Relaxed surfaces of PBH2 (P3m1)

Miller indices refer to the conventional cell with roughly a = 3.2 Å, c = 4.8 Å. A slab's termination, or an adsorbate's site, needn't be the most stable one. Unless it was free, the lattice is the bulk crystal's, which may come from another functional.

A (0001) slab (3 B, 6 H and 3 P atoms), relaxed in r2SCAN+rVV10 with the first 4 atoms held:
12
Lattice="3.2157 0 0 -1.6079 2.7849 0 0 0 26.4589" pbc="T T F"
H 1.608 0.928 11.632
B 1.608 0.928 12.841
P 0 1.857 13.412
H 0 1.857 14.827
H 1.608 0.928 6.728
B 1.608 0.928 7.934
P 0 1.857 8.495
H 0 1.857 9.914
H 1.608 0.928 16.546
B 1.608 0.928 17.752
P 0 1.857 18.312
H 0 1.857 19.733

A (11-20) slab (7 B, 14 H and 7 P atoms), relaxed in r2SCAN+rVV10:
28
Lattice="4.8119 0 0 0 5.5698 0 0 0 23.2872" pbc="T T F"
P 2.843 3.733 6.727
H 0.844 1.983 6.931
B 1.999 2.133 7.184
H 4.139 3.47 7.24
P 2.705 0.882 8.423
H 4.113 0.952 8.391
H 0.901 4.638 8.389
B 2.105 4.6 8.387
H 0.912 1.828 10.047
B 2.12 1.842 10.044
P 2.677 3.703 10.022
H 4.092 3.705 10.012
P 2.697 0.902 11.644
H 4.111 0.905 11.644
H 0.907 4.633 11.644
B 2.116 4.618 11.644
H 0.912 1.828 13.24
B 2.12 1.842 13.243
P 2.677 3.703 13.265
H 4.092 3.705 13.275
P 2.705 0.882 14.864
H 4.113 0.952 14.896
H 0.901 4.638 14.898
B 2.105 4.6 14.901
H 4.139 3.47 16.048
B 1.999 2.133 16.103
H 0.844 1.983 16.356
P 2.843 3.733 16.561

A (10-12) slab (14 B, 28 H and 14 P atoms), relaxed in r2SCAN+rVV10 with the first 20 atoms held:
56
Lattice="6.4314 0 0 0 7.3605 0 0 0 26.3842" pbc="T T F"
P 0 2.095 11.211
P 3.216 2.095 11.211
B 1.608 1.019 11.386
B 4.824 1.019 11.386
H 0 3.02 12.282
H 3.216 3.02 12.282
H 0 5.482 12.291
H 3.216 5.482 12.291
P 1.608 7.348 13.032
P 4.824 7.348 13.032
B 0 6.272 13.206
B 3.216 6.272 13.206
H 1.608 0.913 14.102
H 4.824 0.913 14.102
H 1.608 3.374 14.112
H 4.824 3.374 14.112
P 0 5.241 14.852
P 3.216 5.241 14.852
B 1.608 4.165 15.027
B 4.824 4.165 15.027
H 0 6.93 6.356
H 1.638 4.404 6.802
H 4.794 4.404 6.802
P 0 6.204 7.563
P 3.216 6.349 7.575
B 1.647 5.203 7.704
B 4.785 5.203 7.704
H 0 7.271 8.486
H 0 2.297 8.654
H 3.216 2.291 8.657
H 3.215 7.049 8.811
P 1.611 4.174 9.361
P 4.82 4.174 9.361
B 3.216 3.103 9.549
B 0 3.104 9.551
H 1.61 5.105 10.429
H 4.821 5.105 10.429
H 1.606 0.225 10.477
H 4.826 0.225 10.477
H 0 1.394 15.691
H 0 6.154 15.936
H 3.216 6.157 15.937
H 3.216 1.227 15.99
B 0 2.01 16.73
P 1.596 3.114 16.658
P 4.835 3.114 16.658
B 3.216 2.058 16.863
H 1.554 4.01 17.757
H 4.877 4.01 17.757
P 0 0.734 18.196
P 3.216 1.127 18.567
B 1.568 0.195 18.981
B 4.864 0.195 18.981
H 3.216 2.148 19.559
H 1.579 6.721 19.83
H 4.853 6.72 19.83

A (01-13) slab (8 B, 16 H and 8 P atoms), relaxed in r2SCAN+rVV10 with the first 14 atoms held:
32
Lattice="3.2157 0 0 -1.6079 9.6413 0 0 0 26.6015" pbc="T T F"
H 1.608 0.452 10.99
H 1.608 4.476 11.442
B 0 7.493 11.784
P 0 9.387 12.216
H 0 2.865 12.38
H 0 6.89 12.832
B 0 0.265 13.174
P 0 2.159 13.606
H 1.608 5.278 13.77
H 1.608 9.303 14.222
B 1.608 2.678 14.564
P 1.608 4.572 14.996
H 0 7.692 15.159
H 1.608 2.075 15.612
H 1.608 2.845 7.05
P 1.608 2.054 8.231
H 0 5.157 8.192
B 0 2.579 9.162
P 0 4.519 9.457
H 1.608 7.697 9.604
H 0 2.091 10.268
B 1.608 5.073 10.39
P 1.608 6.973 10.821
B 0 5.078 15.961
H 0 0.415 16.349
P 0 6.981 16.382
H 0 4.483 17.01
B 1.608 7.495 17.342
P 1.608 9.485 17.637
H 1.608 6.959 18.418
B 1.608 0.108 18.549
H 1.608 0.015 19.734
